Relaxed crystal structures

BaHgSnS4 (Ama2), relaxed in r2SCAN+rVV10:
{"group": "Ama2", "cell": {"a": 10.832, "b": 10.828, "c": 6.664}, "sites": [["Ba", "4a", 0, 0, 0], ["Hg", "4b", 0.25, 0.1744, 0.4498], ["Sn", "4b", 0.25, 0.2875, 0.9855], ["S", "4b", 0.25, 0.0959, 0.7915], ["S", "4b", 0.25, 0.4476, 0.747], ["S", "8c", 0.079, 0.2658, 0.2152]]}

SrSnSiS4 (Ama2), relaxed in r2SCAN+rVV10:
{"group": "Ama2", "cell": {"a": 9.783, "b": 9.658, "c": 7.133}, "sites": [["Sr", "4a", 0, 0, 0], ["Sn", "4b", 0.25, 0.2005, 0.4374], ["Si", "4b", 0.25, 0.2867, 0.9806], ["S", "4b", 0.25, 0.1014, 0.822], ["S", "4b", 0.25, 0.456, 0.7846], ["S", "8c", 0.0716, 0.2881, 0.1519]]}

Sr2SnSeS3 (Ama2), relaxed in r2SCAN+rVV10:
{"group": "Ama2", "cell": {"a": 10.099, "b": 10.551, "c": 7.322}, "sites": [["Sr", "4a", 0, 0, 0], ["Sr", "4b", 0.25, 0.1934, 0.4778], ["Sn", "4b", 0.25, 0.2742, 0.9928], ["S", "4b", 0.25, 0.0732, 0.8286], ["Se", "4b", 0.25, 0.4413, 0.7494], ["S", "8c", 0.0564, 0.2698, 0.1822]]}

Ca2SnS4 (Ama2), relaxed in r2SCAN+rVV10:
{"group": "Ama2", "cell": {"a": 9.668, "b": 10.03, "c": 6.98}, "sites": [["Ca", "4a", 0, 0, 0], ["Ca", "4b", 0.25, 0.192, 0.4614], ["Sn", "4b", 0.25, 0.2764, 0.9733], ["S", "4b", 0.25, 0.064, 0.806], ["S", "4b", 0.25, 0.445, 0.7338], ["S", "8c", 0.0519, 0.2664, 0.1772]]}

SrZnSnS4 (Ama2), relaxed in r2SCAN+rVV10:
{"group": "Ama2", "cell": {"a": 10.377, "b": 10.501, "c": 6.319}, "sites": [["Sr", "4a", 0, 0, 0], ["Zn", "4b", 0.25, 0.1529, 0.437], ["Sn", "4b", 0.25, 0.2822, 0.9983], ["S", "4b", 0.25, 0.0912, 0.7811], ["S", "4b", 0.25, 0.4519, 0.7542], ["S", "8c", 0.078, 0.2527, 0.2513]]}

BaSrSnSeS3 (Ama2), relaxed in r2SCAN+rVV10:
{"group": "Ama2", "cell": {"a": 9.994, "b": 10.764, "c": 7.703}, "sites": [["Sr", "4a", 0, 0, 0], ["Ba", "4b", 0.25, 0.189, 0.4596], ["Sn", "4b", 0.25, 0.2641, 0.9654], ["S", "4b", 0.25, 0.0633, 0.8175], ["Se", "4b", 0.25, 0.4325, 0.7381], ["S", "8c", 0.0539, 0.2624, 0.1441]]}

Sr2SnSe3S (Ama2), relaxed in r2SCAN+rVV10:
{"group": "Ama2", "cell": {"a": 10.34, "b": 10.638, "c": 7.444}, "sites": [["Sr", "4a", 0, 0, 0], ["Sr", "4b", 0.25, 0.1877, 0.4827], ["Sn", "4b", 0.25, 0.2788, 0.9892], ["S", "4b", 0.25, 0.0769, 0.8364], ["Se", "4b", 0.25, 0.4415, 0.7432], ["Se", "8c", 0.0512, 0.2778, 0.186]]}
